Relaxed structures from a DFT study of interstitial H near the interface of nitrided SiO2 on the polar faces of 4H-SiC

They can include metastable forms and reference structures, such as a clean host or a free molecule. Learned potentials proposed many of the starting structures, and made any amorphous part.

A periodic cell (C83H4N13O62Si122, charge -1), relaxed in r2SCAN:
284
Lattice="11.0972 0 0 -0.4268 11.089 0 -0.4669 -0.38 26.8402" pbc="T T T"
C 7.982 0.698 0.546
C 2.024 2.055 0.715
C 3.283 7.284 0.698
C 0.205 7.944 0.69
C 10.126 2.935 0.798
C 6.337 6.51 0.759
N 5.002 1.372 0.924
C 1.212 5.053 0.864
N 8.371 8.781 0.888
N 5.401 9.561 0.867
N 2.446 10.244 0.941
N 10.54 10.966 0.897
N 7.091 3.603 0.971
N 4.19 4.279 0.973
N 9.247 5.819 1.005
Si 9.725 1.13 1.313
Si 5.024 7.848 1.288
Si 1.991 8.546 1.338
Si 10.042 9.284 1.301
Si 7.099 10.002 1.26
Si 1.573 0.319 1.365
Si 6.676 1.898 1.358
Si 3.755 2.583 1.369
Si 0.76 3.328 1.43
Si 8.772 4.131 1.437
Si 5.838 4.771 1.442
Si 2.94 5.51 1.431
Si 8.045 7.071 1.409
Si 4.135 10.753 1.368
Si -0.162 6.245 1.471
C 1.575 0.373 3.25
C 9.679 1.129 3.212
C 6.706 1.851 3.245
C 4.99 7.768 3.2
C 1.989 8.492 3.23
C 10.122 9.234 3.21
C 7.124 10.024 3.185
C 3.709 2.586 3.26
C 0.742 3.328 3.293
C 8.827 4.083 3.3
C 5.852 4.822 3.304
C 2.879 5.558 3.295
C -0.123 6.282 3.317
C 7.977 7.051 3.279
C 4.138 10.728 3.251
Si 8.833 10.482 3.85
Si 6.272 0.135 3.885
Si 3.283 0.864 3.899
Si 0.296 1.597 3.888
Si 8.403 2.348 3.896
Si 5.422 3.084 3.907
Si 2.45 3.823 3.918
Si 10.543 4.556 3.928
Si 7.553 5.323 3.929
Si 4.58 6.057 3.911
Si 1.588 6.781 3.914
Si 9.686 7.533 3.911
Si 6.697 8.292 3.865
Si 3.707 9.001 3.871
Si 0.718 9.733 3.879
C 6.271 0.133 5.783
C 3.286 0.868 5.789
C 0.295 1.597 5.773
C 8.408 2.347 5.785
C 5.427 3.088 5.792
C 2.444 3.828 5.795
C 10.544 4.563 5.801
C 7.553 5.319 5.806
C 4.577 6.058 5.793
C 1.585 6.785 5.797
C 9.685 7.532 5.791
C 6.694 8.277 5.768
C 3.708 8.998 5.773
C 0.723 9.73 5.771
C 8.83 10.476 5.751
Si 1.577 0.363 6.406
Si 9.685 1.104 6.399
Si 6.702 1.855 6.424
Si 3.722 2.596 6.422
Si 0.73 3.324 6.407
Si 8.83 4.08 6.417
Si 5.847 4.819 6.432
Si 2.873 5.557 6.422
Si -0.131 6.298 6.418
Si 7.977 7.044 6.427
Si 4.994 7.779 6.42
Si 2.004 8.507 6.428
Si 10.112 9.254 6.412
Si 7.124 9.994 6.411
Si 4.136 10.723 6.421
C 1.58 0.357 8.282
C 9.684 1.1 8.274
C 6.701 1.86 8.309
C 3.727 2.6 8.296
C 0.73 3.321 8.273
C 8.825 4.087 8.286
C 5.842 4.818 8.316
C 2.875 5.557 8.291
C -0.134 6.304 8.285
C 7.982 7.04 8.315
C 4.995 7.774 8.302
C 2.003 8.506 8.318
C 10.111 9.259 8.296
C 7.123 9.991 8.301
C 4.134 10.722 8.313
Si -0.122 -0.111 8.94
Si 7.981 0.626 8.94
Si 4.99 1.363 8.949
Si 2.028 2.072 8.896
Si 10.091 2.834 8.874
Si 7.127 3.592 8.947
Si 1.158 5.076 8.884
Si 8.409 8.769 8.946
Si 4.135 4.328 8.973
Si 9.274 5.803 8.958
Si 6.272 6.543 8.953
Si 3.292 7.275 8.958
Si 0.284 8.022 8.953
Si 5.416 9.491 8.951
Si 2.424 10.225 8.972
C 10.079 2.83 10.723
C 1.154 5.052 10.716
C -0.118 -0.096 10.844
C 7.981 0.631 10.835
C 4.985 1.363 10.841
C 2.038 2.056 10.756
C 7.135 3.598 10.838
C 6.282 6.542 10.846
C 3.312 7.278 10.837
C 0.25 8.046 10.834
C 8.406 8.779 10.838
C 4.128 4.34 10.874
C 9.296 5.806 10.852
C 5.412 9.485 10.85
C 2.415 10.208 10.877
Si 0.727 3.321 11.164
Si 9.702 1.143 11.442
Si 6.693 1.873 11.446
Si 8.871 4.076 11.444
Si 8.004 7.037 11.445
Si 1.59 0.379 11.506
Si 3.696 2.61 11.468
Si 5.848 4.821 11.485
Si 2.774 5.592 11.536
Si -0.025 6.294 11.54
Si 4.988 7.748 11.493
Si 1.965 8.428 11.52
Si 10.111 9.28 11.478
Si 7.113 9.997 11.46
Si 4.125 10.717 11.468
H 1.542 6.723 12.146
C 0.73 3.33 12.893
C 9.718 1.166 13.342
C 6.678 1.88 13.318
C 7.989 7.058 13.314
C 7.105 10.007 13.35
C 3.684 2.599 13.38
C 8.894 4.043 13.366
C 5.904 4.829 13.406
C 4.96 7.72 13.422
C 1.967 8.52 13.413
C 10.108 9.306 13.398
C 4.135 10.71 13.363
C 1.583 0.418 13.503
C 2.848 5.468 13.496
C -0.176 6.234 13.52
Si 6.25 0.157 13.95
Si 0.352 1.836 13.909
Si 8.4 2.356 13.929
Si 2.212 3.726 13.916
Si -0.386 4.379 13.925
Si 7.661 5.328 13.934
Si 3.68 8.986 13.949
Si 3.328 0.882 14.012
Si 5.415 3.126 13.993
Si 9.665 7.575 13.981
Si 6.689 8.26 13.976
Si 8.801 10.548 13.951
Si 4.556 5.957 14.08
Si 1.56 6.73 14.051
Si 0.714 9.751 14.089
C 0.721 3.279 15.216
H 6.702 8.26 15.459
O 3.632 0.964 15.644
O 8.381 2.191 15.574
O 7.949 5.454 15.556
O 3.502 8.939 15.58
O 8.55 10.736 15.592
N 6.296 0.407 15.701
O 4.6 5.707 15.734
N 9.49 7.789 15.698
N 5.369 3.102 15.762
N 0.732 9.437 15.845
N 1.63 6.801 15.877
Si 7.918 0.753 16.196
Si 5.051 1.462 16.298
H 0.701 3.244 16.305
Si 2.134 8.434 16.296
Si 8.988 6.322 16.445
Si 5.023 4.495 16.744
O 10.356 5.449 16.73
Si -0.624 8.778 16.717
Si 0.615 6.267 17.182
O 7.918 0.866 17.78
O 3.916 3.936 17.843
O 6.136 5.139 17.754
O 8.226 6.759 17.778
O 0.021 7.687 17.753
O 2.584 8.437 17.834
O 9.751 9.693 17.849
O 4.902 1.514 17.921
Si 6.877 6.335 18.539
O 1.162 5.663 18.618
O 5.952 7.66 18.702
O 0.283 0.655 18.842
Si 3.997 2.593 18.756
O 2.514 1.997 18.987
Si 10.007 10.476 19.229
Si 7.621 0.384 19.28
O 6.036 10.331 19.335
Si 2.467 8.858 19.367
O 2.079 10.429 19.406
Si 1.722 0.746 19.585
Si 5.535 8.827 19.745
O 9.006 -0.223 19.812
O 7.431 5.815 19.963
Si 0.682 6.383 20.025
O 3.947 8.776 20.006
O 7.398 1.733 20.145
O 10.14 6.219 20.132
O 1.433 7.843 20.113
O 4.628 2.809 20.224
O -0.383 9.81 20.57
Si 8.806 5.519 20.761
O 8.925 3.888 20.87
O 1.407 0.871 21.187
O 6.223 8.437 21.151
Si 7.915 2.705 21.344
O 1.19 5.652 21.391
Si 5.126 2.612 21.742
Si 0.204 10.673 21.835
O 6.546 3.379 21.917
O 5.434 1.067 22.154
O 8.578 6.125 22.235
O 7.591 10.415 22.166
O 8.648 1.828 22.499
Si 6.6 9.196 22.508
O 10.521 0.035 22.787
O 3.982 3.112 22.755
O 1.26 9.902 22.798
Si 8.965 0.32 23.006
Si 1.289 5.78 22.993
O 5.305 9.804 23.256
O 2.342 6.919 23.444
Si 5.277 0.234 23.533
O 1.828 4.37 23.545
Si 7.727 6.601 23.5
O 7.331 8.154 23.459
O 6.394 5.696 23.669
O -0.101 6.123 23.734
O 3.715 0.224 23.868
Si 3.179 3.657 24.037
Si 2.033 10.354 24.157
O 8.613 0.004 24.573
O 4.586 7.313 24.687
O 6.135 0.866 24.775
O 4.194 4.676 24.779
Si 5.292 5.857 24.83
O 8.632 6.529 24.817
Si 2.989 7.52 24.789
O 2.573 9.056 24.928
O 1.502 0.127 25.123
O 2.641 2.529 25.065
Si 10.124 6.045 25.098
O -0.058 2.152 25.207
O 8.266 2.361 25.346
Si 7.595 0.86 25.517
O 9.978 4.461 25.455
Si 1.419 1.647 25.683
Si 9.73 2.904 25.823
O 2.526 6.698 26.118
O -0.288 7.141 26.117
O 6.124 5.86 26.207
H 0.79 4.679 26.614

A periodic cell (C83H4N13O62Si122, charge +1), relaxed in r2SCAN:
284
Lattice="11.0972 0 0 -0.4268 11.089 0 -0.4669 -0.38 26.8402" pbc="T T T"
C 7.988 0.698 0.546
C 2.029 2.055 0.715
C 3.29 7.283 0.693
C 0.213 7.944 0.686
C 10.133 2.936 0.796
C 6.345 6.51 0.754
N 5.009 1.372 0.923
C 1.219 5.053 0.864
N 8.378 8.782 0.886
N 5.41 9.561 0.865
N 2.454 10.245 0.942
N 10.547 10.966 0.897
N 7.098 3.603 0.972
N 4.197 4.279 0.972
N 9.254 5.819 1.006
Si 7.107 10.003 1.249
Si 9.732 1.131 1.304
Si 6.684 1.897 1.349
Si 5.031 7.848 1.276
Si 1.998 8.546 1.328
Si 10.05 9.284 1.291
Si 1.58 0.319 1.357
Si 3.761 2.583 1.358
Si 0.767 3.327 1.423
Si 8.78 4.131 1.428
Si 5.846 4.772 1.433
Si 2.948 5.51 1.423
Si 8.053 7.071 1.4
Si 4.143 10.753 1.357
Si -0.154 6.245 1.463
C 1.582 0.372 3.249
C 9.688 1.128 3.213
C 6.714 1.851 3.242
C 4.998 7.767 3.197
C 1.997 8.491 3.228
C 10.13 9.233 3.209
C 7.133 10.023 3.184
C 4.147 10.727 3.248
C 3.718 2.585 3.258
C 0.75 3.328 3.292
C 8.836 4.082 3.298
C 5.86 4.822 3.301
C 2.887 5.558 3.293
C -0.115 6.282 3.317
C 7.985 7.051 3.278
Si 8.842 10.481 3.84
Si 6.281 0.134 3.872
Si 3.292 0.863 3.885
Si 0.304 1.598 3.879
Si 8.412 2.347 3.884
Si 5.431 3.084 3.893
Si 2.458 3.822 3.907
Si 10.552 4.555 3.917
Si 7.561 5.323 3.916
Si 4.588 6.057 3.899
Si 1.596 6.78 3.902
Si 9.695 7.532 3.9
Si 6.704 8.292 3.853
Si 3.715 9 3.857
Si 0.726 9.732 3.867
C 6.281 0.132 5.779
C 3.296 0.866 5.783
C 0.306 1.6 5.775
C 8.418 2.345 5.782
C 5.438 3.087 5.786
C 2.453 3.827 5.794
C 10.554 4.562 5.802
C 7.563 5.319 5.801
C 4.585 6.056 5.791
C 1.592 6.783 5.798
C 9.694 7.53 5.793
C 6.7 8.276 5.769
C 3.715 8.997 5.771
C 0.732 9.728 5.77
C 8.841 10.474 5.753
Si 1.587 0.362 6.387
Si 9.695 1.104 6.385
Si 6.713 1.854 6.406
Si 3.734 2.593 6.4
Si 0.742 3.327 6.399
Si 8.839 4.078 6.399
Si 5.858 4.817 6.412
Si 2.882 5.555 6.406
Si -0.123 6.297 6.404
Si 7.983 7.044 6.408
Si 4.999 7.777 6.408
Si 2.012 8.505 6.412
Si 10.123 9.252 6.401
Si 7.133 9.993 6.395
Si 4.146 10.722 6.402
C 1.591 0.356 8.274
C 9.696 1.1 8.273
C 6.713 1.857 8.303
C 3.742 2.596 8.284
C 0.744 3.327 8.287
C 8.834 4.085 8.28
C 5.856 4.815 8.308
C 2.885 5.553 8.291
C -0.127 6.3 8.292
C 7.986 7.041 8.312
C 4.997 7.771 8.308
C 2.009 8.503 8.319
C 10.124 9.255 8.306
C 7.132 9.99 8.298
C 4.145 10.72 8.306
Si -0.109 -0.109 8.922
Si 7.992 0.625 8.924
Si 5.005 1.359 8.929
Si 2.046 2.068 8.874
Si 10.101 2.835 8.859
Si 7.138 3.587 8.928
Si 4.153 4.318 8.937
Si 1.173 5.082 8.881
Si 9.27 5.801 8.924
Si 6.276 6.541 8.934
Si 3.291 7.27 8.945
Si 0.296 8.015 8.943
Si 8.415 8.77 8.927
Si 5.425 9.49 8.935
Si 2.437 10.226 8.944
C 2.062 2.052 10.737
C 10.096 2.837 10.716
C -0.102 -0.098 10.838
C 7.995 0.633 10.83
C 5.004 1.357 10.831
C 7.149 3.594 10.832
C 1.177 5.088 10.752
C 9.27 5.802 10.846
C 6.278 6.542 10.841
C 8.415 8.783 10.834
C 5.418 9.479 10.844
C 4.159 4.318 10.854
C 3.279 7.259 10.86
C 0.278 8.008 10.873
C 2.431 10.215 10.864
Si 0.749 3.312 11.144
Si 9.715 1.148 11.426
Si 6.707 1.871 11.439
Si 8.873 4.062 11.439
Si 7.987 7.058 11.421
Si 7.117 10.005 11.447
Si 1.603 0.382 11.49
Si 3.718 2.588 11.454
Si 5.875 4.816 11.474
Si 2.86 5.526 11.484
Si -0.112 6.253 11.459
Si 4.982 7.748 11.478
Si 1.988 8.484 11.486
Si 10.116 9.284 11.454
Si 4.146 10.721 11.457
C 0.782 3.252 12.869
C 9.731 1.203 13.331
C 6.694 1.889 13.313
C 7.944 7.086 13.309
C 7.102 10.023 13.348
C 3.711 2.593 13.368
C 8.925 4.067 13.376
C 5.926 4.831 13.397
C 2.859 5.474 13.43
C 0.03 6.065 13.401
C 4.937 7.718 13.405
C 1.956 8.465 13.38
C 10.101 9.389 13.386
C 4.141 10.705 13.354
C 1.611 0.382 13.492
Si 0.393 1.786 13.903
Si 8.405 2.378 13.937
Si 2.245 3.698 13.891
Si -0.32 4.257 13.906
Si 7.667 5.333 13.943
Si 3.669 8.986 13.931
Si 8.776 10.637 13.948
Si 6.249 0.175 13.958
Si 3.346 0.877 14.012
Si 5.433 3.125 13.998
H 10.288 6.443 14.011
Si 6.612 8.298 13.977
Si 4.57 5.949 14.06
Si 1.636 6.705 14.105
Si 9.348 7.927 14.069
Si 0.733 9.735 14.088
C 0.771 3.236 15.203
H 6.653 8.28 15.457
O 3.638 0.966 15.638
O 8.386 2.214 15.577
O 7.937 5.503 15.553
O 3.489 8.948 15.558
O 8.553 10.774 15.586
N 6.299 0.423 15.7
O 4.564 5.689 15.702
N 9.43 7.867 15.737
N 5.374 3.111 15.758
N 0.741 9.433 15.832
N 1.639 6.801 15.871
Si 7.914 0.782 16.217
Si 5.05 1.473 16.309
H 0.748 3.215 16.292
Si 2.145 8.442 16.31
Si 8.962 6.349 16.471
O 10.355 5.495 16.64
Si 5.013 4.502 16.747
Si -0.606 8.835 16.751
Si 0.612 6.267 17.184
O 6.128 5.179 17.723
O 0.01 7.69 17.72
O 7.911 0.881 17.792
O 3.913 3.94 17.837
O 8.218 6.778 17.8
O 2.588 8.413 17.835
O 4.902 1.528 17.922
O 9.79 9.752 17.862
O 1.136 5.658 18.606
Si 6.856 6.352 18.564
O 5.935 7.677 18.709
Si 3.997 2.602 18.772
O 0.257 0.715 18.895
O 2.516 2.001 18.983
Si 7.601 0.393 19.299
O 6.008 10.348 19.324
O 2.035 10.426 19.341
Si 10.005 10.518 19.273
Si 2.45 8.864 19.372
Si 1.721 0.759 19.6
O 8.977 -0.246 19.811
Si 5.518 8.848 19.761
O 7.418 5.807 19.965
Si 0.667 6.374 20.039
O 3.926 8.797 20.011
O 10.127 6.211 20.114
O 1.407 7.84 20.087
O 7.395 1.743 20.152
O 4.635 2.823 20.226
O -0.379 9.832 20.589
Si 8.797 5.516 20.772
O 8.921 3.89 20.873
O 1.459 0.857 21.207
O 6.219 8.458 21.153
Si 7.911 2.71 21.361
O 1.188 5.653 21.393
Si 5.124 2.62 21.754
O 6.543 3.389 21.924
Si 0.222 10.681 21.864
O 5.432 1.074 22.156
O 8.579 6.14 22.233
O 7.607 10.417 22.172
O 8.646 1.832 22.507
Si 6.606 9.206 22.519
O 10.534 0.066 22.794
O 3.971 3.119 22.751
O 1.263 9.889 22.818
Si 8.973 0.327 23.016
Si 1.292 5.783 23.002
O 5.311 9.813 23.26
O 2.348 6.923 23.441
Si 5.277 0.241 23.539
Si 7.728 6.605 23.506
O 7.33 8.156 23.463
O 1.826 4.374 23.553
O 6.4 5.693 23.667
O -0.102 6.132 23.729
O 3.716 0.225 23.873
Si 3.178 3.659 24.042
Si 2.042 10.349 24.173
O 8.621 0.007 24.58
O 4.594 7.309 24.691
O 6.138 0.875 24.778
O 4.199 4.672 24.782
Si 5.298 5.852 24.829
O 8.635 6.53 24.822
Si 2.998 7.517 24.789
O 2.586 9.053 24.944
O 1.506 0.122 25.135
O 2.646 2.529 25.069
Si 10.128 6.048 25.095
O -0.055 2.15 25.206
O 8.269 2.368 25.348
Si 7.598 0.867 25.515
O 9.989 4.465 25.458
Si 1.422 1.647 25.68
Si 9.736 2.908 25.817
O 2.531 6.691 26.117
O -0.281 7.141 26.117
O 6.134 5.854 26.206
H 0.796 4.679 26.613

A periodic cell (C83H4N13O62Si122, net moment 1 μB), relaxed in r2SCAN:
284
Lattice="11.0972 0 0 -0.4268 11.089 0 -0.4669 -0.38 26.8402" pbc="T T T"
C 7.987 0.703 0.544
C 2.028 2.061 0.712
C 3.287 7.29 0.695
C 0.209 7.949 0.685
C 10.13 2.942 0.796
C 6.342 6.516 0.754
N 5.006 1.379 0.923
C 1.216 5.059 0.863
N 8.375 8.787 0.886
N 5.406 9.567 0.865
N 2.45 10.251 0.94
N 10.544 10.972 0.897
N 7.096 3.609 0.971
N 4.194 4.286 0.972
N 9.251 5.825 1.005
Si 9.73 1.137 1.308
Si 5.029 7.853 1.279
Si 1.995 8.552 1.331
Si 10.047 9.29 1.295
Si 7.104 10.008 1.253
Si 1.577 0.326 1.359
Si 6.681 1.904 1.351
Si 3.758 2.59 1.362
Si 0.765 3.334 1.425
Si 8.777 4.137 1.431
Si 5.843 4.778 1.437
Si 2.945 5.516 1.427
Si 8.05 7.077 1.404
Si 4.14 10.759 1.36
Si -0.157 6.251 1.465
C 1.579 0.38 3.248
C 9.684 1.136 3.212
C 6.71 1.858 3.242
C 4.995 7.772 3.196
C 1.993 8.498 3.228
C 10.126 9.24 3.209
C 7.13 10.03 3.183
C 4.143 10.735 3.247
C 3.713 2.593 3.259
C 0.746 3.335 3.292
C 8.832 4.089 3.298
C 5.856 4.829 3.303
C 2.883 5.564 3.294
C -0.118 6.288 3.316
C 7.981 7.057 3.278
Si 8.838 10.489 3.843
Si 6.278 0.142 3.876
Si 3.288 0.871 3.89
Si 0.3 1.606 3.885
Si 8.407 2.355 3.889
Si 5.426 3.09 3.9
Si 2.454 3.829 3.914
Si 10.548 4.562 3.923
Si 7.557 5.329 3.923
Si 4.583 6.063 3.906
Si 1.592 6.786 3.907
Si 9.691 7.538 3.904
Si 6.7 8.298 3.858
Si 3.712 9.007 3.859
Si 0.723 9.741 3.871
C 8.836 10.484 5.749
C 6.278 0.14 5.777
C 3.292 0.875 5.785
C 0.3 1.609 5.777
C 8.412 2.353 5.782
C 5.431 3.093 5.791
C 2.447 3.834 5.799
C 10.549 4.57 5.803
C 7.558 5.324 5.804
C 4.579 6.062 5.795
C 1.588 6.79 5.797
C 9.69 7.537 5.791
C 6.696 8.283 5.768
C 3.715 9.004 5.766
C 0.729 9.739 5.77
Si 1.583 0.375 6.397
Si 9.689 1.114 6.393
Si 6.707 1.861 6.415
Si 3.725 2.6 6.415
Si 0.735 3.336 6.411
Si 8.834 4.084 6.41
Si 5.852 4.823 6.423
Si 2.874 5.562 6.418
Si -0.126 6.303 6.412
Si 7.98 7.05 6.416
Si 4.995 7.783 6.414
Si 2.013 8.514 6.411
Si 10.117 9.262 6.4
Si 7.13 10 6.4
Si 4.145 10.73 6.404
C 1.588 0.373 8.28
C 9.689 1.112 8.274
C 6.707 1.865 8.307
C 3.728 2.604 8.297
C 0.734 3.34 8.294
C 8.829 4.089 8.285
C 5.848 4.82 8.314
C 2.874 5.559 8.301
C -0.131 6.311 8.293
C 7.981 7.046 8.309
C 4.992 7.776 8.307
C 2.014 8.513 8.303
C 10.117 9.268 8.289
C 7.128 9.995 8.295
C 4.145 10.728 8.3
Si -0.117 -0.1 8.922
Si 7.986 0.63 8.931
Si 4.997 1.367 8.935
Si 2.026 2.091 8.905
Si 10.098 2.843 8.882
Si 7.134 3.594 8.944
Si 1.16 5.089 8.908
Si 9.265 5.805 8.935
Si 6.273 6.546 8.944
Si 0.297 8.039 8.926
Si 8.414 8.773 8.932
Si 5.422 9.494 8.939
Si 2.437 10.236 8.937
Si 4.144 4.327 8.955
Si 3.287 7.275 8.954
C 10.09 2.838 10.738
C -0.107 -0.087 10.822
C 7.986 0.63 10.829
C 4.991 1.365 10.83
C 2.027 2.088 10.778
C 7.144 3.598 10.842
C 1.151 5.104 10.782
C 9.268 5.803 10.84
C 6.275 6.542 10.841
C 0.288 8.055 10.814
C 8.416 8.78 10.829
C 5.415 9.477 10.841
C 2.438 10.228 10.84
C 4.145 4.326 10.867
C 3.276 7.26 10.866
Si 0.708 3.347 11.246
Si 9.707 1.14 11.435
Si 6.698 1.87 11.441
Si -0.127 6.335 11.443
Si 7.988 7.048 11.441
Si 1.602 0.38 11.474
Si 3.704 2.597 11.469
Si 8.879 4.061 11.474
Si 5.867 4.819 11.488
Si 2.835 5.528 11.511
Si 4.983 7.744 11.492
Si 1.991 8.501 11.47
Si 10.119 9.299 11.457
Si 7.118 9.995 11.453
Si 4.146 10.722 11.454
C 0.706 3.286 12.991
C 9.72 1.154 13.332
C 6.67 1.86 13.31
C -0.114 6.566 13.31
C 7.996 7.059 13.309
C 7.103 9.995 13.342
C 4.148 10.697 13.345
C 1.634 0.346 13.432
C 3.697 2.589 13.376
C 8.885 4.003 13.392
C 5.904 4.825 13.405
C 4.961 7.707 13.415
C 1.993 8.489 13.356
C 10.101 9.382 13.37
C 2.797 5.468 13.468
H 10.582 5.657 13.808
Si 6.251 0.142 13.949
Si 0.407 1.678 13.894
Si 8.379 2.326 13.919
Si 2.212 3.659 13.95
Si 7.673 5.32 13.945
Si 9.646 7.7 13.933
Si 3.692 8.979 13.924
Si 8.787 10.566 13.94
Si 3.349 0.861 13.998
Si 5.424 3.116 13.997
Si 6.686 8.251 13.976
Si 0.73 9.725 14.047
Si 4.541 5.948 14.069
Si 1.575 6.764 14.073
Si -0.404 3.971 14.297
C 0.837 2.865 15.329
H 6.697 8.252 15.457
O 3.492 8.937 15.549
O 3.638 0.943 15.627
O 8.377 2.174 15.565
O 7.96 5.463 15.557
O 8.545 10.729 15.582
N 6.294 0.394 15.696
O 4.556 5.677 15.713
N 9.519 7.795 15.659
N 5.372 3.093 15.76
N 0.745 9.443 15.802
N 1.617 6.808 15.859
Si 7.914 0.739 16.201
Si 5.049 1.45 16.297
Si 2.135 8.448 16.292
H 0.875 2.712 16.405
Si 8.99 6.348 16.436
Si 5.023 4.491 16.742
Si -0.613 8.801 16.692
O 10.345 5.466 16.77
Si 0.611 6.28 17.193
O 6.14 5.17 17.715
O 8.208 6.826 17.741
O 0.037 7.717 17.726
O 7.913 0.863 17.779
O 3.928 3.932 17.844
O 2.595 8.437 17.821
O 9.774 9.725 17.817
O 4.892 1.505 17.915
Si 6.877 6.362 18.52
O 1.18 5.684 18.613
O 5.936 7.672 18.7
O 0.271 0.68 18.845
Si 3.998 2.588 18.76
O 2.508 2.007 18.976
Si 10.011 10.485 19.22
Si 7.619 0.382 19.285
O 6.023 10.342 19.331
Si 2.464 8.871 19.358
O 2.066 10.438 19.363
Si 1.717 0.756 19.579
Si 5.527 8.839 19.748
O 8.998 -0.254 19.794
O 7.451 5.82 19.923
Si 0.692 6.39 20.031
O 3.938 8.793 20.003
O 7.416 1.735 20.141
O 10.151 6.223 20.116
O 1.43 7.856 20.099
O 4.633 2.798 20.222
O -0.374 9.817 20.555
Si 8.813 5.526 20.747
O 8.931 3.896 20.861
O 6.22 8.447 21.148
O 1.421 0.868 21.182
Si 7.924 2.713 21.342
O 1.202 5.662 21.39
Si 5.134 2.614 21.744
Si 0.21 10.673 21.83
O 6.552 3.387 21.906
O 5.445 1.072 22.156
O 8.574 6.14 22.214
O 7.588 10.43 22.159
O 8.657 1.839 22.497
Si 6.602 9.207 22.506
O 10.522 0.038 22.773
O 3.989 3.119 22.752
O 1.261 9.901 22.795
Si 8.967 0.328 23
Si 1.299 5.785 22.995
O 5.308 9.808 23.258
O 2.353 6.924 23.443
Si 5.279 0.238 23.535
O 1.836 4.374 23.544
Si 7.731 6.611 23.488
O 7.341 8.165 23.451
O 6.397 5.707 23.661
O -0.094 6.129 23.729
O 3.716 0.229 23.861
Si 3.188 3.662 24.036
Si 2.036 10.358 24.153
O 8.618 0.011 24.567
O 4.593 7.32 24.698
O 6.136 0.87 24.778
O 4.202 4.682 24.778
Si 5.3 5.863 24.828
O 8.638 6.532 24.804
Si 2.996 7.526 24.79
O 2.577 9.062 24.929
O 1.505 0.132 25.12
O 2.649 2.535 25.065
Si 10.128 6.051 25.09
O -0.054 2.159 25.204
O 8.269 2.368 25.345
Si 7.599 0.867 25.511
O 9.984 4.469 25.456
Si 1.424 1.653 25.677
Si 9.734 2.911 25.817
O 2.526 6.704 26.117
O -0.287 7.146 26.115
O 6.136 5.86 26.205
H 0.795 4.685 26.613
